Relaxed structures from a DFT study of Ti at the coincidence interface of Cu(111) with Ru(0001)

They can include metastable forms and reference structures, such as a clean host or a free molecule. Learned potentials proposed many of the starting structures, and made any amorphous part.

A periodic cell (Cu90Ru48Ti), relaxed in r2SCAN with the first 25 atoms held:
139
Lattice="8.8487 2.1895 0 -6.3205 6.5684 0 0 0 23.3596" pbc="T T T"
Ru 1.865 1.82 19.224
Ru -0.64 2.51 19.224
Ru 6.286 2.876 19.211
Ru 3.736 3.631 19.201
Ru 1.248 4.398 19.211
Ru -1.245 5.075 19.206
Ru 5.706 5.415 19.201
Ru -3.764 5.81 19.211
Ru 3.176 6.228 19.201
Ru -6.305 6.564 19.224
Ru 0.625 6.946 19.206
Ru -1.931 7.631 19.206
Cu 0.414 1.442 21.442
Cu 3.009 1.428 21.478
Cu 5.542 1.465 21.459
Cu 1.751 3.516 21.503
Cu -0.872 3.696 21.478
Cu 6.797 3.752 21.503
Cu 0.398 5.747 21.459
Cu -4.779 5.815 21.503
Cu -2.171 5.871 21.459
Cu 1.633 7.959 21.478
Cu 4.341 3.645 21.597
Cu -3.459 3.742 21.597
Cu 2.886 5.696 21.597
Cu 1.688 0.738 0.17
Cu -2.119 2.923 0.22
Cu 0.393 2.898 0.17
Cu 2.966 2.902 0.222
Cu 5.526 2.894 0.231
Cu 8.02 2.886 0.169
Cu -3.393 5.144 0.231
Cu -0.876 5.101 0.188
Cu 1.646 5.053 0.231
Cu -2.091 7.303 0.188
Cu 0.424 7.255 0.188
Cu 2.933 7.266 0.221
Cu 4.209 5.093 0.278
Cu -0.846 2.155 2.248
Cu 1.672 2.187 2.248
Cu -5.88 6.56 2.248
Cu -0.841 6.553 2.249
Cu 4.223 2.182 2.269
Cu 6.763 2.159 2.262
Cu -2.117 4.367 2.269
Cu 0.398 4.354 2.263
Cu 2.942 4.362 2.294
Cu 5.484 4.358 2.293
Cu 1.69 6.543 2.27
Cu -3.366 6.578 2.263
Cu 4.217 6.562 2.293
Cu 0.428 1.445 4.329
Cu 5.487 1.445 4.308
Cu 2.939 1.468 4.305
Cu -3.363 3.629 4.346
Cu -0.847 3.608 4.306
Cu 1.676 3.642 4.337
Cu 4.214 3.636 4.346
Cu 6.75 3.618 4.335
Cu -4.614 5.835 4.335
Cu -2.1 5.824 4.309
Cu 0.427 5.822 4.31
Cu 2.96 5.829 4.347
Cu 1.721 8.018 4.305
Cu -0.83 5.065 6.34
Cu -2.121 7.298 6.338
Cu 0.46 7.301 6.339
Cu 1.696 0.73 6.399
Cu -2.101 2.873 6.399
Cu 0.421 2.898 6.4
Cu 2.935 2.927 6.398
Cu 5.478 2.889 6.396
Cu 8.03 2.9 6.399
Cu -3.339 5.092 6.396
Cu 1.688 5.113 6.398
Cu 4.224 5.094 6.412
Cu 2.993 7.296 6.398
Cu 4.147 2.2 8.441
Cu 6.743 2.227 8.448
Cu -2.072 4.285 8.446
Cu -3.391 6.517 8.446
Ti -0.827 6.556 8.416
Cu 1.76 6.612 8.446
Cu -0.814 2.173 8.492
Cu 1.688 2.165 8.49
Cu 5.46 4.337 8.48
Cu 0.484 4.353 8.452
Cu 2.954 4.406 8.481
Cu 4.268 6.541 8.48
Cu -5.887 6.569 8.491
Cu 2.912 1.302 10.529
Cu 5.354 1.492 10.471
Cu -0.68 3.661 10.538
Cu -2.047 5.687 10.475
Cu 0.542 5.933 10.481
Cu 1.608 8.136 10.534
Cu 0.435 1.446 10.593
Cu -3.314 3.584 10.574
Cu 4.154 3.627 10.571
Cu 1.758 3.652 10.556
Cu 6.705 3.683 10.556
Cu -4.628 5.76 10.555
Cu 2.992 5.89 10.576
Ru 1.473 0.367 12.812
Ru 3.396 2.192 12.828
Ru 0.816 2.882 12.811
Ru 7.818 3.243 12.812
Ru -1.722 3.632 12.828
Ru 5.292 3.999 12.826
Ru 2.733 4.692 12.826
Ru 4.609 6.558 12.827
Ru 2.112 7.234 12.828
Ru 0.177 5.406 12.854
Ru -2.346 6.223 12.856
Ru -0.374 7.998 12.854
Ru 1.894 1.807 14.942
Ru -0.643 2.53 14.943
Ru 6.318 2.899 14.933
Ru 1.261 4.353 14.935
Ru -1.282 5.082 14.934
Ru -3.801 5.816 14.935
Ru 0.637 6.902 14.935
Ru -1.898 7.653 14.933
Ru 2.527 8.73 14.944
Ru 3.789 3.633 14.961
Ru 5.676 5.449 14.961
Ru 3.161 6.176 14.963
Ru 3.364 2.167 17.1
Ru 0.834 2.902 17.098
Ru 7.787 3.258 17.099
Ru -1.689 3.626 17.1
Ru 5.258 3.984 17.116
Ru 2.728 4.731 17.115
Ru 0.2 5.457 17.079
Ru -2.317 6.185 17.081
Ru 4.639 6.549 17.117
Ru -4.845 6.914 17.1
Ru 2.101 7.28 17.101
Ru -0.428 8.001 17.081

A slab (Cu90Ru48Ti), relaxed in r2SCAN with the first 25 atoms held:
139
Lattice="8.8487 2.1895 0 -6.3205 6.5684 0 0 0 34.05" pbc="T T F"
Ru 1.866 1.82 12.896
Ru -0.639 2.51 12.896
Ru 6.286 2.876 12.884
Ru 3.737 3.631 12.874
Ru 1.248 4.398 12.884
Ru -1.245 5.075 12.879
Ru 5.706 5.415 12.874
Ru -3.764 5.81 12.884
Ru 3.176 6.228 12.874
Ru -6.305 6.564 12.896
Ru 0.625 6.947 12.879
Ru -1.93 7.631 12.879
Cu 0.414 1.442 15.114
Cu 5.542 1.466 15.132
Cu 0.399 5.747 15.132
Cu -2.17 5.871 15.132
Cu 3.009 1.429 15.15
Cu 1.751 3.516 15.176
Cu -0.872 3.696 15.15
Cu 6.798 3.752 15.176
Cu -4.779 5.815 15.176
Cu 1.633 7.959 15.15
Cu 4.342 3.646 15.269
Cu -3.458 3.742 15.269
Cu 2.887 5.697 15.269
Ru 3.357 2.174 6.508
Ru 0.827 2.9 6.508
Ru 7.784 3.263 6.508
Ru -1.699 3.627 6.508
Ru 5.254 3.995 6.511
Ru 2.727 4.726 6.51
Ru 0.198 5.454 6.504
Ru -2.33 6.186 6.505
Ru 4.624 6.55 6.511
Ru -4.857 6.917 6.508
Ru 2.098 7.28 6.508
Ru -0.433 8.009 6.505
Ru 1.884 1.807 8.613
Ru -0.643 2.535 8.612
Ru 6.309 2.902 8.607
Ru 3.78 3.633 8.605
Ru 1.255 4.361 8.606
Ru -1.275 5.088 8.6
Ru 5.677 5.453 8.605
Ru -3.803 5.819 8.606
Ru 3.152 6.186 8.605
Ru 0.624 6.916 8.599
Ru -1.909 7.646 8.6
Ru 2.519 8.741 8.612
Ru 3.361 2.171 10.774
Ru 0.832 2.907 10.78
Ru 7.785 3.262 10.781
Ru -1.691 3.63 10.774
Ru 5.254 3.99 10.788
Ru 2.728 4.734 10.788
Ru 0.201 5.462 10.753
Ru -2.318 6.185 10.754
Ru 4.636 6.55 10.788
Ru -4.848 6.915 10.78
Ru 2.1 7.283 10.775
Ru -0.433 8.005 10.754
Cu 1.679 0.732 17.21
Cu 0.393 2.89 17.213
Cu 8.015 2.884 17.215
Cu -0.878 5.096 17.23
Cu 0.419 7.25 17.229
Cu -2.094 7.297 17.231
Cu -2.122 2.917 17.258
Cu 2.961 2.895 17.258
Cu 5.52 2.889 17.27
Cu 1.644 5.048 17.27
Cu -3.393 5.138 17.268
Cu 4.205 5.087 17.317
Cu 2.928 7.258 17.255
Cu -0.855 2.156 19.301
Cu 1.669 2.173 19.3
Cu 4.214 2.17 19.318
Cu 6.749 2.152 19.312
Cu 0.391 4.346 19.309
Cu 5.474 4.349 19.335
Cu -2.124 4.359 19.316
Cu 2.932 4.352 19.333
Cu -5.9 6.54 19.294
Cu -0.852 6.544 19.305
Cu 1.674 6.534 19.316
Cu -3.383 6.569 19.305
Cu 4.21 6.555 19.328
Cu 0.408 1.421 21.358
Cu 2.934 1.44 21.377
Cu 5.467 1.428 21.38
Cu -3.381 3.619 21.39
Cu -0.86 3.615 21.376
Cu 1.665 3.62 21.38
Cu 4.2 3.62 21.392
Cu 6.732 3.615 21.383
Cu -4.645 5.815 21.382
Cu -2.129 5.817 21.364
Cu 0.405 5.805 21.376
Cu 2.944 5.813 21.376
Cu 1.677 7.993 21.378
Cu 1.67 0.7 23.439
Cu 0.402 2.878 23.439
Cu 5.463 2.888 23.446
Cu 7.991 2.882 23.44
Cu -3.387 5.081 23.443
Cu -0.867 5.084 23.437
Cu 1.678 5.081 23.441
Cu 4.205 5.08 23.449
Cu -2.127 7.273 23.439
Cu 0.407 7.259 23.448
Cu 2.937 7.27 23.443
Cu -2.115 2.891 23.453
Cu 2.926 2.894 23.454
Cu -0.866 2.12 25.518
Cu 1.704 2.139 25.518
Cu 6.714 2.145 25.502
Cu 4.192 2.172 25.503
Cu -2.158 4.323 25.518
Cu 5.476 4.34 25.507
Cu 2.966 4.358 25.522
Cu -3.38 6.519 25.498
Cu 4.178 6.538 25.502
Cu -5.904 6.55 25.498
Cu -0.887 6.558 25.516
Cu 1.665 6.575 25.518
Ti 0.403 4.346 25.626
Cu 2.947 1.413 27.548
Cu -4.652 5.805 27.542
Cu -2.117 5.799 27.548
Cu 1.673 8.013 27.548
Cu 0.405 1.433 27.55
Cu 5.459 1.438 27.555
Cu -3.407 3.609 27.551
Cu 4.209 3.609 27.559
Cu 6.714 3.606 27.559
Cu 2.924 5.8 27.552
Cu -0.877 3.606 27.677
Cu 1.683 3.603 27.677
Cu 0.406 5.824 27.675

A slab (Cu91Ru48Ti), relaxed in r2SCAN with the first 25 atoms held:
140
Lattice="8.8487 2.1895 0 -6.3205 6.5684 0 0 0 34.05" pbc="T T F"
Ru 1.866 1.82 12.896
Ru -0.639 2.51 12.896
Ru 6.286 2.876 12.884
Ru 3.737 3.631 12.874
Ru 1.248 4.398 12.884
Ru -1.245 5.075 12.879
Ru 5.706 5.415 12.874
Ru -3.764 5.81 12.884
Ru 3.176 6.228 12.874
Ru -6.305 6.564 12.896
Ru 0.625 6.947 12.879
Ru -1.93 7.631 12.879
Cu 0.414 1.442 15.114
Cu 5.542 1.466 15.132
Cu 0.399 5.747 15.132
Cu -2.17 5.871 15.132
Cu 3.009 1.429 15.15
Cu 1.751 3.516 15.176
Cu -0.872 3.696 15.15
Cu 6.798 3.752 15.176
Cu -4.779 5.815 15.176
Cu 1.633 7.959 15.15
Cu 4.342 3.646 15.269
Cu -3.458 3.742 15.269
Cu 2.887 5.697 15.269
Ti 0.614 6.914 4.693
Ru 5.841 1.492 6.435
Ru 0.181 5.387 6.435
Ru 2.163 7.297 6.438
Ru 3.355 2.185 6.508
Ru 0.822 2.892 6.508
Ru 7.786 3.265 6.499
Ru -1.694 3.617 6.508
Ru 5.246 3.999 6.51
Ru 2.729 4.725 6.502
Ru -2.33 6.185 6.496
Ru 4.633 6.557 6.512
Ru -4.844 6.913 6.509
Ru 1.885 1.807 8.612
Ru -0.64 2.54 8.611
Ru 6.318 2.902 8.62
Ru 3.784 3.629 8.603
Ru 1.263 4.364 8.62
Ru -1.278 5.095 8.612
Ru 5.678 5.453 8.606
Ru -3.808 5.818 8.605
Ru 3.149 6.179 8.615
Ru 0.625 6.916 8.617
Ru -1.908 7.639 8.611
Ru 2.513 8.746 8.623
Ru 3.36 2.172 10.772
Ru 0.833 2.904 10.777
Ru 7.784 3.26 10.789
Ru -1.691 3.628 10.773
Ru 5.253 3.991 10.785
Ru 2.727 4.736 10.796
Ru 0.201 5.459 10.75
Ru -2.317 6.185 10.761
Ru 4.638 6.55 10.784
Ru -4.846 6.916 10.777
Ru 2.103 7.284 10.771
Ru -0.435 8.007 10.75
Cu 1.681 0.729 17.214
Cu 0.393 2.89 17.213
Cu 8.016 2.883 17.212
Cu -0.877 5.095 17.229
Cu 0.42 7.249 17.229
Cu -2.094 7.296 17.229
Cu -2.122 2.916 17.259
Cu 2.962 2.894 17.258
Cu 5.521 2.888 17.27
Cu 1.644 5.047 17.27
Cu -3.395 5.135 17.271
Cu 4.206 5.087 17.315
Cu 2.93 7.26 17.258
Cu 6.75 2.149 19.31
Cu -0.855 2.154 19.299
Cu 1.67 2.17 19.299
Cu 4.213 2.168 19.316
Cu 0.392 4.344 19.309
Cu 2.933 4.349 19.332
Cu 5.475 4.347 19.333
Cu -2.125 4.357 19.316
Cu -5.9 6.543 19.3
Cu -0.852 6.542 19.303
Cu 1.676 6.531 19.315
Cu 4.205 6.55 19.333
Cu -3.378 6.563 19.31
Cu 0.409 1.426 21.369
Cu 2.936 1.433 21.375
Cu 5.468 1.426 21.375
Cu -3.383 3.616 21.387
Cu -0.861 3.611 21.375
Cu 1.666 3.615 21.378
Cu 4.201 3.616 21.387
Cu 6.733 3.611 21.379
Cu -4.645 5.811 21.38
Cu -2.12 5.809 21.375
Cu 0.406 5.804 21.375
Cu 2.937 5.806 21.387
Cu 1.679 7.992 21.375
Cu 1.67 0.697 23.44
Cu -2.123 2.883 23.444
Cu 0.404 2.883 23.44
Cu 2.932 2.886 23.444
Cu 5.463 2.884 23.443
Cu 7.992 2.883 23.44
Cu -3.386 5.075 23.444
Cu -0.86 5.073 23.439
Cu 1.668 5.074 23.443
Cu 4.198 5.074 23.448
Cu -2.123 7.265 23.439
Cu 0.406 7.263 23.44
Cu 2.935 7.265 23.444
Cu -0.861 2.146 25.499
Cu 1.666 2.147 25.499
Cu 4.195 2.147 25.499
Cu 6.724 2.147 25.498
Cu -2.126 4.336 25.5
Cu 0.402 4.336 25.498
Cu 2.93 4.337 25.502
Cu 5.459 4.336 25.502
Cu -5.917 6.526 25.499
Cu -3.389 6.527 25.498
Cu -0.861 6.526 25.497
Cu 1.667 6.526 25.499
Cu 4.196 6.526 25.502
Cu 0.403 1.414 27.541
Cu 2.931 1.414 27.541
Cu 5.459 1.414 27.54
Cu -3.389 3.604 27.543
Cu -0.862 3.604 27.541
Cu 1.666 3.604 27.542
Cu 4.195 3.603 27.543
Cu 6.723 3.603 27.542
Cu -4.653 5.794 27.542
Cu -2.125 5.793 27.54
Cu 0.403 5.793 27.54
Cu 2.931 5.793 27.543
Cu 1.667 7.983 27.541

A slab (Cu91Ru48Ti), relaxed in r2SCAN with the first 25 atoms held:
140
Lattice="8.8487 2.1895 0 -6.3205 6.5684 0 0 0 34.05" pbc="T T F"
Ru 1.866 1.82 12.896
Ru -0.639 2.51 12.896
Ru 6.286 2.876 12.884
Ru 3.737 3.631 12.874
Ru 1.248 4.398 12.884
Ru -1.245 5.075 12.879
Ru 5.706 5.415 12.874
Ru -3.764 5.81 12.884
Ru 3.176 6.228 12.874
Ru -6.305 6.564 12.896
Ru 0.625 6.947 12.879
Ru -1.93 7.631 12.879
Cu 0.414 1.442 15.114
Cu 5.542 1.466 15.132
Cu 0.399 5.747 15.132
Cu -2.17 5.871 15.132
Cu 3.009 1.429 15.15
Cu 1.751 3.516 15.176
Cu -0.872 3.696 15.15
Cu 6.798 3.752 15.176
Cu -4.779 5.815 15.176
Cu 1.633 7.959 15.15
Cu 4.342 3.646 15.269
Cu -3.458 3.742 15.269
Cu 2.887 5.697 15.269
Ti 0.414 1.439 4.668
Ru 0.842 2.951 6.436
Ru 7.737 3.25 6.44
Ru -4.818 6.882 6.437
Ru 3.36 2.174 6.483
Ru -1.699 3.629 6.482
Ru 5.251 3.991 6.51
Ru 2.728 4.734 6.51
Ru 0.205 5.46 6.503
Ru -2.325 6.178 6.506
Ru 4.632 6.548 6.508
Ru 2.099 7.278 6.482
Ru -0.438 8.012 6.506
Ru 1.885 1.808 8.627
Ru -0.642 2.535 8.627
Ru 3.774 3.632 8.589
Ru -1.267 5.083 8.584
Ru 5.682 5.447 8.588
Ru 3.156 6.193 8.588
Ru 0.625 6.925 8.583
Ru -1.915 7.644 8.585
Ru 2.521 8.74 8.626
Ru 6.298 2.9 8.661
Ru 1.26 4.373 8.659
Ru -3.794 5.81 8.66
Ru 3.362 2.171 10.774
Ru 0.833 2.905 10.778
Ru 7.787 3.263 10.777
Ru -1.691 3.631 10.774
Ru 5.251 3.994 10.788
Ru 2.734 4.736 10.787
Ru 0.197 5.467 10.754
Ru -2.312 6.186 10.753
Ru 4.634 6.544 10.787
Ru -4.848 6.917 10.777
Ru 2.1 7.282 10.774
Ru -0.434 7.999 10.754
Cu 1.682 0.729 17.213
Cu 0.393 2.89 17.213
Cu 8.016 2.883 17.213
Cu -0.877 5.096 17.23
Cu 0.42 7.249 17.229
Cu -2.093 7.296 17.229
Cu -2.121 2.917 17.258
Cu 2.962 2.894 17.258
Cu 5.521 2.888 17.27
Cu 1.644 5.048 17.27
Cu -3.395 5.136 17.271
Cu 4.206 5.087 17.315
Cu 2.929 7.26 17.258
Cu -0.855 2.154 19.299
Cu 1.67 2.171 19.299
Cu 4.213 2.169 19.315
Cu 6.75 2.15 19.31
Cu 0.392 4.345 19.309
Cu 2.933 4.35 19.332
Cu 5.475 4.348 19.333
Cu -2.125 4.358 19.316
Cu -5.899 6.544 19.299
Cu -0.852 6.543 19.304
Cu 1.676 6.532 19.315
Cu -3.377 6.564 19.311
Cu 4.205 6.551 19.333
Cu 0.409 1.427 21.369
Cu 2.936 1.435 21.375
Cu 5.468 1.427 21.375
Cu -3.383 3.617 21.387
Cu -0.86 3.613 21.375
Cu 1.667 3.617 21.379
Cu 4.201 3.618 21.387
Cu 6.733 3.612 21.379
Cu -4.644 5.812 21.38
Cu -2.12 5.81 21.375
Cu 0.407 5.805 21.375
Cu 2.937 5.807 21.387
Cu 1.68 7.994 21.375
Cu 1.67 0.699 23.44
Cu -2.122 2.884 23.444
Cu 0.404 2.885 23.44
Cu 2.933 2.887 23.444
Cu 5.463 2.885 23.443
Cu 7.992 2.885 23.44
Cu -3.386 5.077 23.443
Cu -0.859 5.075 23.439
Cu 1.668 5.075 23.443
Cu 4.198 5.076 23.448
Cu -2.122 7.267 23.439
Cu 0.407 7.265 23.439
Cu 2.935 7.266 23.444
Cu -0.861 2.148 25.5
Cu 1.666 2.149 25.499
Cu 4.195 2.149 25.499
Cu 6.724 2.148 25.498
Cu -2.125 4.338 25.5
Cu 0.402 4.338 25.498
Cu 2.931 4.338 25.502
Cu 5.46 4.338 25.502
Cu -5.917 6.528 25.499
Cu -3.389 6.529 25.498
Cu -0.861 6.528 25.496
Cu 1.667 6.528 25.499
Cu 4.196 6.528 25.502
Cu 0.403 1.416 27.542
Cu 2.931 1.416 27.54
Cu 5.46 1.416 27.54
Cu -3.389 3.605 27.543
Cu -0.861 3.605 27.541
Cu 1.667 3.606 27.542
Cu 4.195 3.605 27.543
Cu 6.724 3.605 27.542
Cu -4.653 5.795 27.542
Cu -2.125 5.795 27.54
Cu 0.403 5.795 27.54
Cu 2.931 5.795 27.543
Cu 1.667 7.984 27.541

A slab (Cu90Ru48Ti, net moment 0.9 μB), relaxed in r2SCAN with the first 25 atoms held:
139
Lattice="8.8487 2.1895 0 -6.3205 6.5684 0 0 0 34.05" pbc="T T F"
Ru 1.866 1.82 12.896
Ru -0.639 2.51 12.896
Ru 6.286 2.876 12.884
Ru 3.737 3.631 12.874
Ru 1.248 4.398 12.884
Ru -1.245 5.075 12.879
Ru 5.706 5.415 12.874
Ru -3.764 5.81 12.884
Ru 3.176 6.228 12.874
Ru -6.305 6.564 12.896
Ru 0.625 6.947 12.879
Ru -1.93 7.631 12.879
Cu 0.414 1.442 15.114
Cu 5.542 1.466 15.132
Cu 0.399 5.747 15.132
Cu -2.17 5.871 15.132
Cu 3.009 1.429 15.15
Cu 1.751 3.516 15.176
Cu -0.872 3.696 15.15
Cu 6.798 3.752 15.176
Cu -4.779 5.815 15.176
Cu 1.633 7.959 15.15
Cu 4.342 3.646 15.269
Cu -3.458 3.742 15.269
Cu 2.887 5.697 15.269
Ru 3.357 2.174 6.508
Ru 0.828 2.9 6.508
Ru 7.785 3.263 6.508
Ru -1.699 3.627 6.508
Ru 5.254 3.995 6.511
Ru 2.727 4.726 6.511
Ru 0.198 5.454 6.504
Ru -2.33 6.186 6.505
Ru 4.625 6.55 6.511
Ru -4.856 6.918 6.508
Ru 2.099 7.28 6.508
Ru -0.433 8.01 6.505
Ru 1.885 1.808 8.613
Ru -0.643 2.535 8.613
Ru 6.309 2.902 8.607
Ru 3.78 3.633 8.605
Ru 1.255 4.361 8.606
Ru -1.274 5.088 8.599
Ru 5.677 5.453 8.605
Ru -3.803 5.819 8.606
Ru 3.152 6.186 8.604
Ru 0.624 6.916 8.599
Ru -1.909 7.646 8.6
Ru 2.519 8.741 8.612
Ru 3.361 2.171 10.775
Ru 0.833 2.907 10.78
Ru 7.784 3.262 10.781
Ru -1.691 3.63 10.775
Ru 5.255 3.99 10.788
Ru 2.728 4.734 10.787
Ru 0.201 5.462 10.753
Ru -2.318 6.185 10.753
Ru 4.636 6.55 10.787
Ru -4.848 6.915 10.78
Ru 2.1 7.283 10.775
Ru -0.433 8.005 10.754
Cu 1.683 0.729 17.212
Cu 0.392 2.889 17.213
Cu 8.015 2.883 17.214
Cu -0.878 5.095 17.23
Cu 0.419 7.247 17.228
Cu -2.094 7.295 17.23
Cu -2.123 2.917 17.257
Cu 2.962 2.894 17.258
Cu 5.52 2.888 17.27
Cu 1.644 5.047 17.27
Cu -3.396 5.136 17.271
Cu 4.205 5.086 17.314
Cu 2.929 7.26 17.258
Cu 6.749 2.147 19.307
Cu -0.858 2.155 19.297
Cu 1.67 2.17 19.299
Cu 4.212 2.168 19.316
Cu 0.392 4.344 19.309
Cu 2.932 4.35 19.334
Cu 5.474 4.348 19.332
Cu -2.125 4.358 19.318
Cu -5.897 6.545 19.297
Cu -0.853 6.541 19.305
Cu 1.675 6.531 19.315
Cu 4.205 6.549 19.333
Cu -3.377 6.563 19.312
Cu 0.407 1.428 21.363
Cu 2.936 1.433 21.377
Cu 5.467 1.425 21.375
Cu -3.383 3.615 21.388
Cu -0.86 3.612 21.375
Cu 1.668 3.615 21.38
Cu 4.201 3.616 21.388
Cu 6.731 3.607 21.373
Cu -4.643 5.81 21.379
Cu -2.12 5.808 21.383
Cu 0.407 5.803 21.376
Cu 2.937 5.805 21.388
Cu 1.683 7.993 21.369
Cu 1.667 0.697 23.435
Cu -2.121 2.878 23.439
Cu 0.404 2.884 23.44
Cu 2.932 2.885 23.448
Cu 5.463 2.88 23.443
Cu 7.992 2.882 23.43
Cu -3.386 5.073 23.447
Cu -0.857 5.072 23.442
Cu 1.669 5.073 23.448
Cu -2.123 7.264 23.443
Cu 0.41 7.264 23.434
Cu 2.938 7.264 23.444
Cu 4.198 5.073 23.452
Cu -0.861 2.142 25.494
Cu 1.662 2.15 25.496
Cu 4.199 2.144 25.506
Cu 6.731 2.148 25.493
Cu -2.125 4.344 25.514
Cu 0.4 4.336 25.506
Cu 2.932 4.337 25.513
Cu 5.462 4.33 25.498
Cu -5.919 6.531 25.494
Cu -3.381 6.524 25.514
Cu -0.865 6.521 25.512
Cu 1.674 6.53 25.495
Cu 4.199 6.53 25.509
Cu 0.413 1.395 27.546
Cu 6.738 3.622 27.547
Cu 1.647 7.986 27.547
Cu 2.899 1.447 27.551
Cu 5.469 1.46 27.551
Cu -3.398 3.562 27.553
Cu -0.825 3.577 27.552
Cu 1.659 3.624 27.557
Cu 4.185 3.588 27.558
Cu -4.694 5.779 27.554
Cu 0.447 5.808 27.551
Cu 2.952 5.794 27.559
Ti -2.124 5.795 27.73

A slab (Cu90Ru48Ti), relaxed in r2SCAN with the first 25 atoms held:
139
Lattice="8.8487 2.1895 0 -6.3205 6.5684 0 0 0 34.05" pbc="T T F"
Ru 1.866 1.82 12.896
Ru -0.639 2.51 12.896
Ru 6.286 2.876 12.884
Ru 3.737 3.631 12.874
Ru 1.248 4.398 12.884
Ru -1.245 5.075 12.879
Ru 5.706 5.415 12.874
Ru -3.764 5.81 12.884
Ru 3.176 6.228 12.874
Ru -6.305 6.564 12.896
Ru 0.625 6.947 12.879
Ru -1.93 7.631 12.879
Cu 0.414 1.442 15.114
Cu 5.542 1.466 15.132
Cu 0.399 5.747 15.132
Cu -2.17 5.871 15.132
Cu 3.009 1.429 15.15
Cu 1.751 3.516 15.176
Cu -0.872 3.696 15.15
Cu 6.798 3.752 15.176
Cu -4.779 5.815 15.176
Cu 1.633 7.959 15.15
Cu 4.342 3.646 15.269
Cu -3.458 3.742 15.269
Cu 2.887 5.697 15.269
Ti -1.28 5.095 4.692
Ru -1.715 3.562 6.437
Ru 0.264 5.47 6.436
Ru -2.378 6.236 6.436
Ru 3.348 2.177 6.508
Ru 0.831 2.9 6.499
Ru 7.777 3.256 6.508
Ru 5.258 3.985 6.512
Ru 2.735 4.733 6.512
Ru 4.624 6.55 6.504
Ru -4.859 6.929 6.509
Ru 2.11 7.277 6.509
Ru -0.431 8.012 6.495
Ru 1.889 1.803 8.611
Ru -0.635 2.538 8.625
Ru 6.311 2.907 8.604
Ru 3.78 3.633 8.607
Ru 1.251 4.354 8.617
Ru -1.275 5.088 8.617
Ru 5.675 5.46 8.617
Ru -3.802 5.812 8.62
Ru 3.147 6.185 8.604
Ru 0.617 6.922 8.609
Ru -1.9 7.647 8.613
Ru 2.519 8.74 8.612
Ru 0.205 5.463 10.749
Ru 3.36 2.173 10.773
Ru 0.831 2.909 10.788
Ru 7.785 3.26 10.778
Ru -1.691 3.627 10.772
Ru 5.254 3.988 10.785
Ru 2.73 4.735 10.784
Ru -2.321 6.187 10.75
Ru 4.638 6.55 10.795
Ru -4.85 6.916 10.777
Ru 2.101 7.284 10.772
Ru -0.433 8.004 10.762
Cu 1.682 0.728 17.215
Cu 0.393 2.889 17.213
Cu 8.016 2.883 17.214
Cu -0.877 5.096 17.229
Cu 0.42 7.249 17.23
Cu -2.094 7.296 17.229
Cu -2.121 2.917 17.259
Cu 2.962 2.894 17.258
Cu 5.521 2.888 17.27
Cu 1.644 5.048 17.269
Cu -3.395 5.136 17.271
Cu 4.207 5.086 17.314
Cu 2.929 7.26 17.258
Cu -0.854 2.155 19.301
Cu 1.67 2.169 19.298
Cu 4.213 2.167 19.315
Cu 6.749 2.15 19.311
Cu 0.392 4.344 19.308
Cu 2.932 4.349 19.331
Cu 5.476 4.348 19.333
Cu -2.124 4.359 19.317
Cu -5.9 6.543 19.3
Cu -0.854 6.542 19.305
Cu 1.674 6.531 19.315
Cu 4.205 6.549 19.332
Cu -3.377 6.562 19.312
Cu 0.41 1.427 21.37
Cu 2.937 1.433 21.375
Cu 5.466 1.429 21.376
Cu -3.382 3.621 21.387
Cu -0.86 3.615 21.377
Cu 1.667 3.615 21.375
Cu 4.201 3.619 21.383
Cu 6.733 3.614 21.38
Cu -4.644 5.81 21.381
Cu -2.121 5.811 21.384
Cu 0.403 5.804 21.375
Cu 2.936 5.807 21.384
Cu 1.678 7.994 21.376
Cu 1.676 0.693 23.438
Cu -2.122 2.891 23.443
Cu 0.406 2.884 23.437
Cu 2.935 2.885 23.437
Cu 5.462 2.887 23.441
Cu 7.992 2.884 23.438
Cu 1.665 5.073 23.436
Cu 4.197 5.078 23.442
Cu -2.122 7.263 23.45
Cu 0.4 7.261 23.437
Cu 2.933 7.263 23.441
Cu -3.384 5.077 23.455
Cu -0.862 5.075 23.45
Cu -0.865 2.148 25.489
Cu 1.667 2.144 25.485
Cu 4.196 2.14 25.497
Cu 6.726 2.144 25.488
Cu 0.395 4.34 25.496
Cu 2.931 4.337 25.487
Cu 5.462 4.34 25.488
Cu -2.125 4.361 25.536
Cu -5.914 6.531 25.489
Cu -3.369 6.516 25.535
Cu -0.881 6.516 25.532
Cu 1.663 6.528 25.485
Cu 4.202 6.532 25.5
Cu 0.407 1.409 27.538
Cu 2.919 1.44 27.508
Cu 5.471 1.438 27.509
Cu -3.404 3.585 27.511
Cu -0.848 3.584 27.511
Cu 1.663 3.612 27.536
Cu 4.191 3.601 27.537
Cu 6.728 3.613 27.538
Cu -4.678 5.795 27.51
Cu 0.427 5.794 27.506
Cu 2.937 5.795 27.537
Cu 1.659 7.985 27.536
